Relaxed surfaces of RbCuGeS3 (P4cc)

Miller indices refer to the conventional cell with roughly a = 8.4 Å, c = 18.1 Å. A slab's termination, or an adsorbate's site, needn't be the most stable one. Unless it was free, the lattice is the bulk crystal's, which may come from another functional.

A (100) slab (16 Cu, 16 Ge, 16 Rb and 48 S atoms), relaxed in r2SCAN with the first 44 atoms held:
96
Lattice="8.2827 0 0 0 18.0511 0 0 0 30.9861" pbc="T T F"
S 2.827 6.279 12.136
S 5.456 15.304 12.136
S 2.935 0.057 12.262
S 5.348 9.082 12.262
Cu 5.423 4.581 13.343
Cu 2.86 13.607 13.343
Ge 4.141 1.618 13.406
Rb 0 1.935 13.406
Rb 0 7.355 13.406
Ge 4.141 7.515 13.406
Ge 4.141 10.644 13.406
Rb 0 10.961 13.406
Rb 0 16.38 13.406
Ge 4.141 16.541 13.406
Cu 2.86 4.581 13.468
Cu 5.423 13.607 13.468
S 5.348 0.057 14.549
S 2.935 9.082 14.549
S 5.456 6.279 14.675
S 2.827 15.304 14.675
S 2.891 2.849 14.753
S 5.391 11.874 14.753
S 1.269 6.279 16.233
S 7.014 15.304 16.233
S 1.143 0.057 16.341
S 6.935 2.849 16.297
Cu 8.22 4.581 16.265
S 7.139 9.082 16.341
S 1.348 11.874 16.297
Cu 0.062 13.607 16.265
Rb 4.141 0.998 17.547
Ge 0 1.618 17.547
Rb 4.141 4.924 17.547
Ge 0 7.515 17.547
Rb 4.141 10.024 17.547
Ge 0 10.644 17.547
Rb 4.141 13.949 17.547
Ge 0 16.541 17.547
S 7.139 0.057 18.753
S 1.348 2.849 18.797
Cu 0.062 4.581 18.829
S 1.143 9.082 18.753
S 6.935 11.874 18.797
Cu 8.22 13.607 18.829
S 1.183 6.316 7.939
S 7.099 15.342 7.939
S 7.105 2.708 7.967
Cu 8.279 4.517 7.985
S 1.178 11.733 7.967
Cu 0.004 13.542 7.985
S 6.929 8.983 8.157
S 1.354 18.009 8.157
Rb 4.378 0.863 9.292
Ge 0.165 1.547 9.262
Ge 8.168 7.447 9.294
Rb 3.905 9.889 9.292
Ge 8.117 10.573 9.262
Ge 0.114 16.473 9.294
Rb 4.098 4.909 9.424
Rb 4.185 13.935 9.424
S 7.293 0.019 10.508
S 1.478 2.825 10.514
Cu 0.118 4.51 10.533
S 0.99 9.044 10.508
S 6.804 11.851 10.514
Cu 8.165 13.535 10.533
S 6.99 6.149 10.642
S 1.293 15.175 10.642
S 5.398 2.844 12.06
S 2.884 11.869 12.06
S 7.032 6.287 18.892
S 1.251 15.313 18.892
S 5.29 2.845 20.255
S 2.833 6.379 20.332
S 2.992 11.87 20.255
S 5.45 15.405 20.332
S 2.822 0.046 20.478
S 5.461 9.071 20.478
Cu 2.799 4.591 21.53
Cu 5.347 4.611 21.49
Cu 2.936 13.636 21.49
Cu 5.483 13.617 21.53
Ge 3.993 1.643 21.607
Rb 8.121 2.001 21.638
Ge 4.206 7.547 21.622
Ge 4.29 10.668 21.607
Rb 0.162 11.027 21.638
Ge 4.077 16.573 21.622
Rb 0.056 7.26 21.767
Rb 8.227 16.285 21.767
S 5.209 0.122 22.8
S 3.074 9.148 22.8
S 2.724 2.902 22.864
S 5.443 6.254 22.88
S 5.559 11.927 22.864
S 2.839 15.279 22.88

A (201) slab (24 Cu, 24 Ge, 24 Rb and 72 S atoms), relaxed in r2SCAN with the first 85 atoms held:
144
Lattice="8.2827 0 0 0 37.0401 0 0 0 31.3712" pbc="T T F"
Rb 0 14.113 12.29
Ge 4.141 14.27 12.326
Ge 0 32.79 12.326
Cu 8.22 1.974 12.439
S 6.935 27.962 12.5
S 5.391 9.42 12.596
S 1.269 3.636 12.786
S 2.827 22.146 12.83
Cu 8.22 29.644 12.919
Rb 4.141 35.235 12.886
Ge 4.141 17.319 13.025
Ge 0 35.839 13.025
Rb 0 17.628 13.096
S 2.827 12.781 13.286
S 1.269 31.291 13.33
S 7.139 6.344 13.518
Cu 5.423 20.221 13.627
S 5.348 24.85 13.58
Cu 2.86 20.193 13.748
Rb 4.141 2.021 13.764
S 5.348 15.541 13.79
S 7.139 34.047 13.852
S 2.891 27.617 14.005
S 1.348 9.075 14.1
Ge 0 4.547 14.344
Rb 0 22.91 14.308
Ge 4.141 23.067 14.344
Cu 0.062 10.771 14.457
S 1.348 36.759 14.519
S 2.891 18.217 14.614
S 7.014 12.433 14.805
S 5.456 30.943 14.849
Cu 0.062 1.401 14.937
Rb 4.141 6.992 14.905
Ge 0 7.596 15.043
Ge 4.141 26.116 15.043
Rb 0 26.425 15.114
S 7.014 3.048 15.348
S 5.456 21.578 15.304
S 1.143 15.141 15.537
Cu 2.86 29.018 15.645
S 2.935 33.647 15.598
Rb 4.141 10.818 15.782
S 2.935 24.338 15.809
Cu 5.423 28.99 15.767
S 1.143 5.804 15.87
S 5.391 36.414 16.023
S 6.935 17.872 16.118
Rb 0 31.707 16.326
Ge 0 13.344 16.362
Ge 4.141 31.864 16.362
S 6.935 8.516 16.537
Cu 8.22 19.568 16.475
S 5.391 27.014 16.632
S 1.269 21.23 16.823
S 2.827 2.699 16.867
Rb 4.141 15.789 16.923
Cu 8.22 10.198 16.955
Ge 0 16.393 17.062
Ge 4.141 34.913 17.062
Rb 0 35.222 17.132
S 2.827 30.375 17.322
S 1.269 11.845 17.366
S 5.348 5.404 17.616
S 7.139 23.938 17.555
Cu 5.423 0.775 17.663
Cu 2.86 0.747 17.785
Rb 4.141 19.615 17.801
S 5.348 33.135 17.827
S 7.139 14.601 17.888
S 2.891 8.171 18.041
S 1.348 26.669 18.136
Rb 0 3.464 18.344
Ge 4.141 3.621 18.38
Ge 0 22.141 18.38
Cu 0.062 28.365 18.493
S 1.348 17.313 18.555
S 2.891 35.811 18.65
S 7.014 30.027 18.841
S 5.456 11.496 18.885
Rb 4.141 24.586 18.941
Cu 0.062 18.995 18.973
Ge 4.141 6.67 19.08
Ge 0 25.19 19.08
Rb 0 6.979 19.151
S 5.625 1.146 8.254
S 2.915 4.586 8.778
Rb 7.987 35.911 8.996
Ge 4.358 36.833 9.363
S 4.784 34.8 9.482
S 5.321 7.283 9.567
Cu 2.839 2.651 9.704
Cu 5.423 2.577 9.842
S 2.821 10.001 10.017
S 1.287 28.413 9.955
Rb 8.253 5.113 10.139
Ge 4.123 5.504 10.35
S 2.644 0.636 10.415
Cu 0.123 30.185 10.419
S 7.12 31.897 10.689
S 5.45 13.356 10.831
Rb 3.59 25.075 10.827
Ge 4.09 8.534 11.025
Rb 8.234 8.817 11.102
Ge 0.175 27.09 11.238
S 0.429 25.016 11.322
S 5.43 4.055 11.395
S 2.938 16.07 11.552
S 1.21 34.548 11.576
Cu 2.843 11.355 11.682
S 2.882 6.755 11.792
Cu 5.39 11.424 11.794
Rb 4.177 30.179 11.883
S 6.989 0.252 11.983
S 5.408 18.803 12.011
S 5.446 2.124 19.33
S 7.049 20.659 19.424
Cu 2.825 9.586 19.645
Cu 5.39 9.512 19.693
S 1.173 32.682 19.712
S 2.961 4.892 19.878
S 3.318 14.392 19.923
S 1.177 23.402 19.857
Rb 4.082 28.71 19.864
Ge 3.79 12.367 19.99
S 7.052 35.519 20.189
Rb 0.136 13.032 20.446
Ge 8.216 30.927 20.47
Cu 0.235 0.015 20.598
S 5.381 7.585 20.631
S 6.912 26.039 20.564
S 1.596 1.684 20.756
Cu 8.129 27.76 21.002
S 2.634 11.018 21.224
Ge 8.226 33.933 21.185
Rb 4.088 34.02 21.154
S 1.096 29.419 21.555
S 7.609 4.515 21.664
S 6.911 32.19 21.821
Ge 0.064 2.589 22.013
Rb 4.605 3.062 22.375
S 1.185 34.699 22.815
Cu 0.178 36.564 23.116
S 7.514 1.391 23.597

A (210) slab (24 Cu, 24 Ge, 24 Rb and 72 S atoms), relaxed in r2SCAN with the first 58 atoms held:
144
Lattice="18.0511 0 0 0 18.5207 0 0 0 28.8645" pbc="T T F"
S 0.057 3.414 12.222
S 11.874 3.617 12.17
S 6.279 3.575 12.262
Cu 4.581 2.37 12.828
Cu 13.607 2.481 12.773
S 2.849 5.687 12.86
Cu 13.607 8.527 12.877
S 15.304 5.665 12.959
S 9.082 5.818 13.023
Cu 4.581 8.582 12.989
S 9.082 1.369 13.244
S 2.849 1.206 13.375
S 15.304 1.305 13.397
Ge 1.618 7.408 13.506
Ge 7.515 7.408 13.506
Ge 10.644 7.408 13.506
Ge 16.541 7.408 13.506
Rb 0.998 16.669 13.506
Rb 4.924 16.669 13.506
Rb 10.024 16.669 13.506
Rb 13.949 16.669 13.506
S 15.304 13.512 13.615
S 2.849 13.611 13.637
S 9.082 13.448 13.768
Cu 4.581 6.234 14.024
S 9.082 8.999 13.989
Cu 13.607 6.29 14.135
S 15.304 9.151 14.054
S 2.849 9.129 14.153
Cu 13.607 12.336 14.24
Cu 4.581 12.447 14.184
S 6.279 11.242 14.75
S 11.874 11.2 14.843
S 0.057 11.402 14.791
S 0.057 6.841 15.068
S 6.279 6.8 15.229
S 11.874 6.893 15.271
S 11.874 0.515 15.446
Rb 1.935 3.704 15.358
Rb 7.355 3.704 15.358
Rb 10.961 3.704 15.358
Rb 16.38 3.704 15.358
Ge 1.618 12.964 15.358
Ge 7.515 12.964 15.358
Ge 10.644 12.964 15.358
Ge 16.541 12.964 15.358
S 6.279 0.608 15.488
S 0.057 0.568 15.648
S 0.057 14.527 15.926
S 11.874 14.729 15.874
S 6.279 14.687 15.966
Cu 4.581 13.482 16.532
Cu 13.607 13.593 16.477
Cu 13.607 1.118 16.581
S 2.849 16.8 16.564
Cu 4.581 1.174 16.693
S 15.304 16.778 16.663
S 9.082 16.93 16.727
S 6.245 15.68 8.036
S 11.941 15.804 8.004
Rb 7.229 0.229 8.141
Rb 11.223 0.44 8.196
Rb 2.091 18.246 8.219
Rb 16.327 18.345 8.152
S 0.131 15.316 8.319
S 9.148 13.5 9.005
S 15.303 13.086 9.211
S 2.9 13.006 9.258
Cu 13.62 16.132 9.316
Cu 4.63 16.027 9.424
Ge 10.666 15.074 9.643
Ge 7.563 14.998 9.663
S 15.318 2.288 9.886
S 2.827 2.35 9.879
Ge 1.659 14.677 9.916
Ge 16.577 14.735 9.868
S 9.097 2.349 10.073
S 9.082 16.606 10.224
Cu 13.619 13.796 10.349
Cu 4.622 13.662 10.369
S 15.394 16.503 10.48
Cu 4.532 1.228 10.569
S 2.871 16.402 10.617
Cu 13.674 1.117 10.653
S 6.296 0.11 11.1
S 0.061 0.263 11.097
S 11.871 0.066 11.223
S 0.059 14.119 11.433
S 6.406 14.265 11.402
S 11.841 14.401 11.399
Rb 16.25 11.049 11.644
Rb 7.289 11.109 11.639
Ge 1.61 1.86 11.65
Ge 7.513 1.876 11.691
Ge 10.661 1.879 11.708
Ge 16.558 1.854 11.663
Rb 1.96 11.038 11.729
Rb 11.078 11.177 11.664
S 6.287 8.038 11.793
S 11.846 8.004 11.762
S 0.057 7.99 11.939
S 9.068 12.42 16.946
Rb 4.901 9.169 17.021
Rb 13.916 9.27 17.01
S 2.856 12.29 17.063
S 15.309 12.405 17.087
Ge 7.551 0.01 17.195
S 15.299 6.29 17.211
Rb 10.038 9.198 17.162
Rb 0.856 9.359 17.154
Ge 1.608 18.494 17.21
Ge 10.662 18.501 17.238
Ge 16.531 18.501 17.206
S 2.785 6.438 17.296
S 9.016 6.172 17.468
Cu 4.612 17.301 17.686
S 9.096 1.567 17.759
S 15.318 1.754 17.75
Cu 13.536 5.199 17.787
Cu 4.544 5.301 17.781
Cu 13.548 17.304 17.771
S 2.84 1.711 17.868
S 6.208 4.038 18.298
S 0.019 4.22 18.305
S 11.852 3.993 18.382
S 0.055 18.012 18.797
Rb 7.93 14.924 18.93
S 6.318 17.816 18.908
Ge 1.562 5.746 19.003
Ge 16.481 5.727 18.983
S 11.837 17.836 18.962
Ge 7.486 5.671 19.077
Ge 10.566 5.654 19.06
S 18.044 7.266 19.615
S 11.781 7.391 19.676
S 6.257 7.344 19.801
Cu 13.544 6.221 20.134
Cu 4.514 6.135 20.208
Rb 5.054 2.031 20.37
Rb 13.357 2.031 20.351
Rb 0.606 2.229 20.622
S 9.03 4.988 20.576
S 2.74 5.003 20.714
S 15.295 5.085 20.71

A (101) slab (16 Cu, 16 Ge, 16 Rb and 48 S atoms), relaxed in r2SCAN with the first 43 atoms held:
96
Lattice="8.2827 0 0 0 19.8606 0 0 0 31.0422" pbc="T T F"
Ge 4.141 6.22 12.426
Ge 0 16.15 12.426
Cu 8.22 19.378 12.497
Rb 0 6.508 12.558
S 2.935 4.324 12.814
S 7.139 14.228 12.871
S 1.269 1.074 13.175
S 5.456 10.985 13.216
Cu 2.86 8.939 13.605
Cu 5.423 8.887 13.718
Rb 4.141 19.154 13.804
S 1.348 16.747 14.075
S 5.391 6.776 14.164
S 7.139 3.576 14.442
S 2.935 13.48 14.5
Rb 0 11.434 14.818
Cu 0.062 18.309 14.827
Ge 0 1.649 14.885
Ge 4.141 11.58 14.885
S 2.827 9.927 15.523
S 5.391 16.103 15.478
S 1.348 6.132 15.567
S 7.014 19.838 15.564
Rb 4.141 3.929 15.931
Ge 0 4.493 16.19
Ge 4.141 14.423 16.19
Cu 0.062 7.72 16.261
Rb 0 14.711 16.322
S 1.143 2.57 16.635
S 5.348 12.527 16.578
S 7.014 9.277 16.939
S 2.827 19.188 16.98
Cu 5.423 17.142 17.369
Cu 2.86 17.09 17.482
Rb 4.141 7.497 17.568
S 6.935 5.089 17.839
S 2.891 14.979 17.928
S 1.143 11.78 18.206
S 5.348 1.823 18.264
Cu 8.22 6.651 18.591
Ge 0 9.852 18.649
Rb 0 19.637 18.582
Ge 4.141 19.783 18.649
S 1.018 9.486 7.938
S 5.62 19.416 8.133
Rb 3.421 6.413 8.419
Rb 7.904 16.937 8.488
S 0.246 5.951 8.721
Cu 8.237 11.187 8.726
S 4.668 15.887 8.673
Ge 4.273 17.916 8.918
Ge 8.185 7.99 9.018
S 2.979 2.955 9.354
S 7.053 12.867 9.353
Cu 2.848 0.845 9.746
Cu 5.429 0.616 9.987
S 2.538 18.601 10.036
Rb 4.121 10.943 10.194
S 6.695 8.62 10.47
S 5.4 5.275 10.775
S 1.23 15.182 10.756
Rb 0.008 3.132 10.87
Ge 4.166 3.385 11.149
Cu 8.032 10.186 11.099
Ge 8.28 13.321 11.121
S 2.884 7.891 11.692
S 6.993 17.783 11.684
S 5.445 1.724 11.82
S 1.224 11.603 11.771
Rb 4.205 15.6 12.13
S 2.871 4.396 19.15
S 7.004 14.42 19.343
S 5.445 18.122 19.275
S 1.207 8.196 19.436
Ge 8.202 12.669 19.935
Ge 4.153 2.769 19.952
Rb 4.039 12.541 20.028
Cu 0.189 15.828 20.069
S 6.935 10.81 20.206
S 2.97 0.856 20.377
Rb 0.025 3.099 20.378
S 1.578 17.39 20.598
Cu 2.848 5.605 20.922
S 5.741 7.531 20.909
Cu 5.419 5.436 21.217
S 5.307 3.352 21.704
S 1.115 12.996 21.747
Ge 0.043 18.011 22.014
S 7.593 0.107 22.09
Ge 4.037 8.226 22.066
Cu 0.126 14.775 22.422
Rb 4.579 18.413 22.439
Rb 0.45 9.404 22.615
S 3.755 10.223 22.58
S 2.608 6.744 22.724
S 7.478 16.502 23.296
